Relaxed structures from a DFT study of As on Ge's site at the 30° Shockley partial in Ge (Fd-3m)

They can include metastable forms and reference structures, such as a clean host or a free molecule. Learned potentials proposed many of the starting structures, and made any amorphous part.

The defect in the dipole's cell (AsGe575, charge +1), relaxed in r2SCAN:
576
Lattice="21.4749 -19.7064 0.976 20.3655 19.7064 -0.8394 0 0 16.0607" pbc="T T T"
Ge 12.514 9.422 -0.338
Ge 28.772 10.252 -0.281
Ge 17.225 6.146 -0.163
Ge 26.493 6.962 -0.189
Ge 26.473 9.411 -0.199
Ge 14.852 10.237 -0.219
Ge 14.881 12.71 -0.192
Ge 21.941 2.861 -0.053
Ge 17.278 3.687 -0.094
Ge 24.243 3.686 -0.08
Ge 24.188 6.14 -0.136
Ge 19.547 6.958 -0.134
Ge 19.528 9.416 -0.149
Ge 21.847 10.232 -0.146
Ge 21.856 12.691 -0.115
Ge 17.223 13.514 -0.126
Ge 24.171 13.511 -0.143
Ge 24.207 15.968 -0.076
Ge 17.287 15.974 -0.041
Ge 19.625 16.807 -0.023
Ge 19.745 -0.415 0.087
Ge 15.199 0.405 0.073
Ge 22.043 0.405 0.064
Ge 12.934 -0.429 0.153
Ge 12.97 -2.9 0.286
Ge 26.886 -2.864 0.27
Ge 29.324 -6.952 0.426
Ge 10.748 -6.303 0.46
Ge 31.66 -6.099 0.529
Ge 10.741 -3.896 0.459
Ge 31.661 -3.605 0.471
Ge 8.411 -7.023 0.584
Ge 6.143 -2.897 0.702
Ge 34.029 -2.841 0.885
Ge 6.203 -0.411 0.878
Ge 3.947 0.428 0.976
Ge 41.292 -0.426 1.107
Ge 39.006 0.423 1.175
Ge 4.234 2.886 1.204
Ge 6.603 3.687 1.282
Ge 34.237 -0.395 1.353
Ge 6.648 6.154 1.369
Ge 34.558 3.777 1.505
Ge 34.586 6.216 1.541
Ge 8.997 6.939 1.58
Ge 11.346 10.266 1.641
Ge 32.255 3.004 1.723
Ge 13.712 6.137 1.746
Ge 29.957 7.01 1.672
Ge 29.945 9.449 1.695
Ge 9.599 -0.654 1.794
Ge 11.434 2.81 1.753
Ge 13.754 3.671 1.832
Ge 27.666 6.155 1.805
Ge 16.04 6.96 1.827
Ge 16.029 9.425 1.805
Ge 25.315 10.226 1.819
Ge 25.315 12.675 1.845
Ge 18.457 2.864 1.938
Ge 25.416 2.866 1.927
Ge 20.77 3.681 1.943
Ge 27.709 3.701 1.862
Ge 20.713 6.137 1.883
Ge 23.026 6.955 1.873
Ge 23.004 9.409 1.859
Ge 18.36 10.236 1.854
Ge 18.378 12.697 1.886
Ge 20.704 13.516 1.902
Ge 30.085 -0.396 2.024
Ge 25.552 0.411 2.019
Ge 20.756 15.975 1.978
Ge 23.077 16.805 1.956
Ge 16.286 -0.418 2.134
Ge 23.251 -0.417 2.06
Ge 11.748 0.383 2.133
Ge 18.586 0.41 2.092
Ge 18.768 -16.811 2.196
Ge 21.092 -15.983 2.172
Ge 21.14 -13.524 2.248
Ge 21.066 -3.689 2.209
Ge 16.421 -2.874 2.225
Ge 23.378 -2.871 2.214
Ge 16.529 -12.682 2.308
Ge 23.467 -12.707 2.264
Ge 16.527 -10.232 2.333
Ge 23.48 -10.246 2.296
Ge 18.838 -9.416 2.293
Ge 25.81 -9.433 2.344
Ge 18.812 -6.962 2.28
Ge 25.795 -6.97 2.323
Ge 14.173 -6.164 2.347
Ge 21.125 -6.145 2.268
Ge 14.129 -3.71 2.292
Ge 28.08 -3.684 2.321
Ge 28.124 -6.149 2.405
Ge 9.582 -3.011 2.433
Ge 30.4 -2.823 2.401
Ge 32.227 0.65 2.367
Ge 30.491 -10.281 2.51
Ge 11.896 -9.459 2.457
Ge 11.883 -7.02 2.48
Ge 32.842 -6.955 2.572
Ge 7.257 -6.219 2.612
Ge 7.277 -3.78 2.655
Ge 35.19 -6.167 2.781
Ge 7.576 0.374 2.802
Ge 35.24 -3.7 2.87
Ge 37.608 -2.897 2.946
Ge 2.828 -0.428 2.975
Ge 0.544 0.418 3.037
Ge 37.893 -0.44 3.173
Ge 35.641 0.408 3.264
Ge 7.8 2.822 3.272
Ge 35.702 2.892 3.45
Ge 10.175 6.079 3.624
Ge 33.429 7.016 3.569
Ge 10.171 3.583 3.686
Ge 31.095 3.889 3.696
Ge 31.092 6.295 3.693
Ge 12.51 6.937 3.726
Ge 12.515 9.421 3.679
Ge 28.79 10.235 3.734
Ge 26.505 6.967 3.822
Ge 26.48 9.417 3.815
Ge 14.851 10.24 3.801
Ge 14.875 12.711 3.828
Ge 14.949 2.855 3.884
Ge 28.867 2.891 3.867
Ge 17.271 3.681 3.924
Ge 24.252 3.684 3.933
Ge 17.217 6.142 3.853
Ge 24.2 6.139 3.877
Ge 19.541 6.956 3.882
Ge 19.526 9.415 3.864
Ge 21.846 10.233 3.869
Ge 21.862 12.692 3.897
Ge 17.215 13.516 3.897
Ge 24.18 13.512 3.869
Ge 24.226 15.971 3.934
Ge 28.899 0.421 4.002
Ge 21.95 2.862 3.96
Ge 17.271 15.977 3.979
Ge 19.607 16.807 4
Ge 19.794 -0.412 4.089
Ge 26.636 -0.415 4.081
Ge 15.074 0.402 4.122
Ge 22.093 0.408 4.066
Ge 22.221 -16.817 4.172
Ge 17.638 -15.974 4.227
Ge 24.561 -15.987 4.195
Ge 17.594 -3.693 4.233
Ge 24.556 -3.697 4.246
Ge 19.896 -2.868 4.205
Ge 12.766 -0.455 4.232
Ge 17.674 -13.517 4.294
Ge 24.62 -13.526 4.275
Ge 19.99 -12.699 4.266
Ge 26.96 -12.716 4.341
Ge 19.994 -10.24 4.297
Ge 22.314 -9.425 4.3
Ge 15.346 -6.969 4.342
Ge 22.291 -6.967 4.286
Ge 24.612 -6.155 4.314
Ge 17.651 -6.147 4.288
Ge 12.971 -2.903 4.309
Ge 26.871 -2.864 4.286
Ge 13.07 -10.26 4.433
Ge 26.984 -10.246 4.366
Ge 15.368 -9.419 4.35
Ge 29.331 -6.952 4.439
Ge 29.324 -9.435 4.488
Ge 10.701 -6.174 4.485
Ge 31.67 -6.099 4.537
Ge 10.684 -3.711 4.491
Ge 31.683 -3.605 4.473
Ge 8.408 -7.024 4.601
Ge 6.185 -2.927 4.708
Ge 6.396 -0.46 4.824
Ge 34.071 -2.858 4.872
Ge 4.094 0.407 4.941
Ge 32.307 0.639 4.93
Ge 34.444 -0.424 5.245
Ge 41.228 -0.428 5.17
Ge 38.944 0.418 5.243
Ge 4.254 2.876 5.207
Ge 6.616 3.677 5.277
Ge 6.657 6.148 5.373
Ge 34.584 3.781 5.477
Ge 34.595 6.218 5.549
Ge 32.291 2.992 5.6
Ge 9.002 6.937 5.59
Ge 29.953 7.017 5.741
Ge 29.944 9.453 5.739
Ge 11.345 10.268 5.655
Ge 11.403 2.792 5.783
Ge 13.701 6.124 5.766
Ge 27.661 6.158 5.828
Ge 16.032 6.951 5.845
Ge 16.028 9.418 5.819
Ge 25.314 10.222 5.835
Ge 30.262 -0.368 5.926
Ge 13.736 3.652 5.853
Ge 27.701 3.706 5.87
Ge 20.716 6.138 5.895
Ge 23.028 6.954 5.883
Ge 23.003 9.407 5.872
Ge 18.359 10.23 5.869
Ge 18.383 12.691 5.897
Ge 25.31 12.671 5.866
Ge 20.709 13.514 5.914
Ge 18.463 2.865 5.95
Ge 25.411 2.867 5.951
Ge 20.774 3.682 5.956
Ge 20.764 15.973 5.984
Ge 23.088 16.807 5.963
Ge 16.325 -0.42 6.099
Ge 23.223 -0.418 6.11
Ge 18.615 0.41 6.074
Ge 25.512 0.412 6.084
Ge 18.757 -16.814 6.216
Ge 21.082 -15.982 6.195
Ge 21.063 -3.69 6.227
Ge 16.426 -2.875 6.232
Ge 23.373 -2.872 6.232
Ge 21.135 -13.523 6.267
Ge 16.534 -12.679 6.316
Ge 23.462 -12.701 6.283
Ge 16.528 -10.23 6.347
Ge 23.481 -10.24 6.312
Ge 18.839 -9.415 6.31
Ge 18.811 -6.962 6.3
Ge 25.803 -6.961 6.337
Ge 21.123 -6.146 6.287
Ge 14.135 -3.713 6.313
Ge 28.097 -3.665 6.328
Ge 11.573 0.356 6.256
Ge 11.898 -9.464 6.445
Ge 25.812 -9.427 6.361
Ge 11.888 -7.027 6.443
Ge 14.179 -6.167 6.355
Ge 28.135 -6.136 6.414
Ge 30.43 -2.804 6.394
Ge 30.492 -10.283 6.524
Ge 32.836 -6.952 6.589
Ge 7.249 -6.226 6.633
Ge 9.549 -3.001 6.582
Ge 7.255 -3.789 6.703
Ge 35.181 -6.163 6.805
Ge 35.228 -3.694 6.893
Ge 2.896 -0.425 6.936
Ge 7.39 0.412 6.926
Ge 37.588 -2.89 6.97
Ge 0.609 0.418 7.01
Ge 37.748 -0.422 7.235
Ge 9.527 -0.648 7.256
Ge 35.454 0.453 7.343
Ge 7.764 2.845 7.305
Ge 35.66 2.919 7.469
Ge 10.166 6.084 7.643
Ge 33.434 7.013 7.581
Ge 10.153 3.59 7.708
Ge 31.153 3.701 7.689
Ge 31.141 6.164 7.699
Ge 12.505 6.937 7.742
Ge 12.514 9.421 7.692
Ge 26.494 6.961 7.841
Ge 26.473 9.411 7.832
Ge 14.853 10.235 7.816
Ge 28.772 10.251 7.751
Ge 14.883 12.706 7.836
Ge 29.069 0.449 7.947
Ge 14.964 2.854 7.896
Ge 28.866 2.895 7.874
Ge 17.278 3.687 7.936
Ge 17.225 6.145 7.867
Ge 24.188 6.139 7.895
Ge 19.547 6.958 7.896
Ge 19.528 9.416 7.88
Ge 21.848 10.232 7.885
Ge 21.856 12.69 7.915
Ge 17.224 13.513 7.905
Ge 24.171 13.511 7.887
Ge 21.942 2.86 7.978
Ge 24.244 3.686 7.951
Ge 17.287 15.974 7.978
Ge 24.207 15.968 7.954
Ge 19.625 16.807 8.008
Ge 19.746 -0.415 8.118
Ge 26.763 -0.412 8.062
Ge 15.199 0.405 8.103
Ge 22.045 0.405 8.096
Ge 22.236 -16.817 8.179
Ge 17.619 -15.979 8.244
Ge 24.574 -15.989 8.2
Ge 19.888 -2.87 8.222
Ge 12.934 -0.43 8.183
Ge 17.664 -13.52 8.311
Ge 24.627 -13.528 8.283
Ge 19.983 -12.701 8.283
Ge 19.995 -10.242 8.312
Ge 22.315 -9.424 8.316
Ge 22.296 -6.964 8.3
Ge 17.64 -6.147 8.305
Ge 24.619 -6.149 8.327
Ge 17.585 -3.691 8.25
Ge 24.562 -3.689 8.258
Ge 12.97 -2.901 8.317
Ge 26.884 -2.864 8.295
Ge 26.967 -12.724 8.351
Ge 26.986 -10.251 8.379
Ge 13.053 -10.246 8.449
Ge 15.362 -9.426 8.366
Ge 15.334 -6.975 8.36
Ge 29.323 -9.436 8.501
Ge 29.324 -6.952 8.454
Ge 10.748 -6.303 8.49
Ge 10.741 -3.896 8.489
Ge 31.659 -3.601 8.488
Ge 8.411 -7.024 8.615
Ge 31.66 -6.097 8.553
Ge 6.143 -2.897 8.732
Ge 34.032 -2.847 8.893
Ge 6.202 -0.411 8.908
Ge 3.947 0.428 9.006
Ge 41.29 -0.427 9.146
Ge 39.003 0.42 9.203
Ge 4.234 2.886 9.233
Ge 6.603 3.687 9.313
Ge 34.252 -0.401 9.354
Ge 6.649 6.155 9.399
Ge 34.564 3.77 9.52
Ge 34.588 6.211 9.57
Ge 8.998 6.939 9.61
Ge 32.26 3.005 9.746
Ge 29.958 7.008 9.705
Ge 29.945 9.448 9.728
Ge 11.347 10.266 9.67
Ge 9.599 -0.654 9.823
Ge 11.434 2.809 9.783
Ge 13.712 6.136 9.777
Ge 27.667 6.155 9.837
Ge 16.031 9.422 9.836
Ge 25.315 10.226 9.849
Ge 13.754 3.67 9.862
Ge 27.71 3.701 9.891
Ge 20.713 6.137 9.914
Ge 16.04 6.958 9.858
Ge 23.026 6.954 9.903
Ge 23.004 9.408 9.889
Ge 18.361 10.234 9.885
Ge 18.379 12.695 9.915
Ge 25.315 12.675 9.875
Ge 20.705 13.515 9.932
Ge 30.084 -0.393 10.047
Ge 18.457 2.863 9.969
Ge 25.417 2.866 9.959
Ge 20.77 3.681 9.973
Ge 20.757 15.973 10.007
Ge 23.079 16.805 9.987
Ge 23.254 -0.417 10.094
Ge 18.585 0.409 10.123
Ge 25.556 0.411 10.052
Ge 18.768 -16.814 10.221
Ge 21.091 -15.984 10.203
Ge 21.066 -3.689 10.24
Ge 23.379 -2.871 10.244
Ge 16.286 -0.419 10.165
Ge 11.748 0.382 10.163
Ge 21.14 -13.525 10.278
Ge 16.529 -12.684 10.336
Ge 23.467 -12.707 10.294
Ge 23.48 -10.245 10.326
Ge 18.838 -9.417 10.323
Ge 18.812 -6.963 10.31
Ge 21.125 -6.145 10.299
Ge 14.128 -3.71 10.322
Ge 28.074 -3.683 10.347
Ge 16.421 -2.875 10.256
Ge 16.526 -10.234 10.363
Ge 25.81 -9.433 10.374
Ge 25.795 -6.969 10.353
Ge 14.173 -6.164 10.377
Ge 28.124 -6.148 10.433
Ge 30.393 -2.82 10.414
Ge 32.242 0.639 10.352
Ge 30.492 -10.28 10.54
Ge 11.897 -9.46 10.487
Ge 11.882 -7.021 10.511
Ge 9.582 -3.011 10.463
Ge 32.842 -6.952 10.597
Ge 7.256 -6.219 10.642
Ge 7.278 -3.78 10.685
Ge 35.19 -6.17 10.813
Ge 7.577 0.374 10.831
Ge 35.251 -3.695 10.875
Ge 37.62 -2.906 10.976
Ge 2.833 -0.428 11.007
Ge 0.55 0.418 11.068
Ge 37.903 -0.451 11.215
Ge 35.647 0.416 11.258
Ge 7.801 2.822 11.302
Ge 35.697 2.905 11.485
Ge 33.43 7.014 11.596
Ge 10.172 3.583 11.716
Ge 31.1 3.88 11.726
Ge 10.176 6.08 11.654
Ge 31.095 6.289 11.725
Ge 12.515 9.421 11.708
Ge 12.511 6.936 11.756
Ge 26.479 9.418 11.846
Ge 14.852 10.238 11.831
Ge 28.789 10.236 11.764
Ge 14.949 2.854 11.914
Ge 28.869 2.893 11.899
Ge 17.218 6.14 11.884
Ge 24.199 6.139 11.908
Ge 19.541 6.955 11.912
Ge 26.505 6.967 11.853
Ge 19.527 9.414 11.895
Ge 21.847 10.233 11.899
Ge 14.877 12.711 11.859
Ge 21.863 12.692 11.928
Ge 17.219 13.51 11.928
Ge 24.181 13.512 11.9
Ge 28.913 0.423 12.035
Ge 21.949 2.862 11.991
Ge 17.271 3.679 11.954
Ge 24.252 3.684 11.963
Ge 17.276 15.97 12.01
Ge 24.228 15.971 11.964
Ge 19.612 16.805 12.03
Ge 19.794 -0.413 12.119
Ge 26.644 -0.414 12.115
Ge 22.092 0.408 12.097
Ge 22.224 -16.816 12.201
Ge 24.564 -15.986 12.226
Ge 19.895 -2.868 12.236
Ge 15.073 0.402 12.152
Ge 17.643 -15.978 12.255
Ge 17.673 -13.519 12.323
Ge 24.622 -13.524 12.305
Ge 19.99 -12.7 12.295
Ge 19.993 -10.241 12.327
Ge 22.314 -9.425 12.33
Ge 22.29 -6.967 12.316
Ge 24.613 -6.154 12.344
Ge 17.651 -6.147 12.318
Ge 17.593 -3.694 12.263
Ge 24.556 -3.696 12.276
Ge 12.971 -2.903 12.339
Ge 26.871 -2.863 12.316
Ge 12.766 -0.455 12.262
Ge 26.962 -12.714 12.372
Ge 26.986 -10.243 12.396
Ge 15.368 -9.42 12.38
Ge 15.345 -6.97 12.372
Ge 13.069 -10.261 12.463
Ge 29.327 -9.432 12.518
Ge 29.33 -6.946 12.469
Ge 10.7 -6.173 12.515
Ge 10.683 -3.71 12.521
Ge 31.658 -3.598 12.494
Ge 8.408 -7.023 12.631
Ge 31.677 -6.1 12.566
Ge 6.186 -2.927 12.738
Ge 34.07 -2.912 12.902
Ge 6.401 -0.46 12.854
Ge 32.293 0.643 12.917
Ge 4.099 0.407 12.971
Ge 41.236 -0.43 13.201
Ge 4.257 2.877 13.237
As 34.46 -0.422 13.277
Ge 38.954 0.424 13.274
Ge 6.618 3.678 13.307
Ge 6.658 6.149 13.403
Ge 34.586 3.79 13.511
Ge 32.301 2.992 13.638
Ge 34.594 6.228 13.58
Ge 9.003 6.938 13.62
Ge 11.346 10.267 13.686
Ge 11.403 2.792 13.813
Ge 13.701 6.124 13.797
Ge 29.952 7.016 13.77
Ge 16.028 9.416 13.85
Ge 29.944 9.453 13.768
Ge 13.736 3.652 13.883
Ge 27.702 3.705 13.902
Ge 20.715 6.138 13.926
Ge 27.66 6.159 13.859
Ge 16.033 6.95 13.874
Ge 23.028 6.954 13.913
Ge 23.003 9.407 13.902
Ge 18.36 10.228 13.899
Ge 25.313 10.223 13.865
Ge 18.384 12.689 13.929
Ge 25.309 12.672 13.896
Ge 20.71 13.513 13.944
Ge 30.269 -0.387 13.967
Ge 18.462 2.864 13.981
Ge 25.411 2.868 13.982
Ge 20.773 3.682 13.986
Ge 20.765 15.972 14.016
Ge 23.09 16.806 13.993
Ge 16.323 -0.42 14.13
Ge 23.223 -0.418 14.14
Ge 18.613 0.41 14.104
Ge 25.514 0.413 14.116
Ge 18.761 -16.81 14.247
Ge 21.087 -15.981 14.225
Ge 21.137 -13.521 14.297
Ge 16.537 -12.679 14.346
Ge 23.463 -12.7 14.313
Ge 23.481 -10.239 14.342
Ge 18.839 -9.415 14.34
Ge 18.81 -6.962 14.33
Ge 21.123 -6.146 14.317
Ge 14.134 -3.713 14.343
Ge 21.063 -3.69 14.258
Ge 16.425 -2.876 14.262
Ge 23.373 -2.872 14.263
Ge 11.573 0.356 14.287
Ge 16.528 -10.229 14.378
Ge 25.813 -9.426 14.392
Ge 25.802 -6.961 14.368
Ge 14.178 -6.166 14.385
Ge 28.135 -6.137 14.446
Ge 28.091 -3.666 14.361
Ge 30.429 -2.817 14.438
Ge 11.897 -9.463 14.474
Ge 11.887 -7.026 14.473
Ge 30.493 -10.282 14.555
Ge 32.835 -6.951 14.623
Ge 9.549 -3 14.613
Ge 7.249 -6.225 14.663
Ge 7.255 -3.789 14.734
Ge 35.179 -6.16 14.832
Ge 35.236 -3.683 14.952
Ge 37.598 -2.894 15.002
Ge 2.901 -0.426 14.965
Ge 0.616 0.418 15.039
Ge 7.391 0.412 14.957
Ge 9.528 -0.648 15.288
Ge 37.76 -0.428 15.256
Ge 7.764 2.845 15.336
Ge 35.473 0.474 15.435
Ge 35.661 2.947 15.508
Ge 33.432 7.016 15.614
Ge 10.154 3.59 15.738
Ge 31.154 3.699 15.728
Ge 10.167 6.084 15.674
Ge 31.141 6.164 15.727
Ge 12.505 6.938 15.772
Ge 14.964 2.854 15.926
Ge 28.866 2.893 15.905
Ge 29.074 0.446 15.987
Ge 26.764 -0.413 16.091
Ge 22.238 -16.816 16.21
Ge 24.576 -15.989 16.23
Ge 17.628 -15.975 16.278
Ge 17.665 -13.515 16.343
Ge 24.627 -13.527 16.313
Ge 19.985 -12.699 16.314
Ge 19.995 -10.24 16.343
Ge 22.316 -9.423 16.347
Ge 22.297 -6.964 16.33
Ge 17.64 -6.147 16.336
Ge 17.585 -3.691 16.28
Ge 24.563 -3.689 16.289
Ge 19.887 -2.87 16.253
Ge 26.968 -12.723 16.381
Ge 26.986 -10.251 16.41
Ge 15.362 -9.425 16.397
Ge 15.334 -6.975 16.39
Ge 24.62 -6.149 16.359
Ge 13.052 -10.242 16.479
Ge 29.323 -9.436 16.533
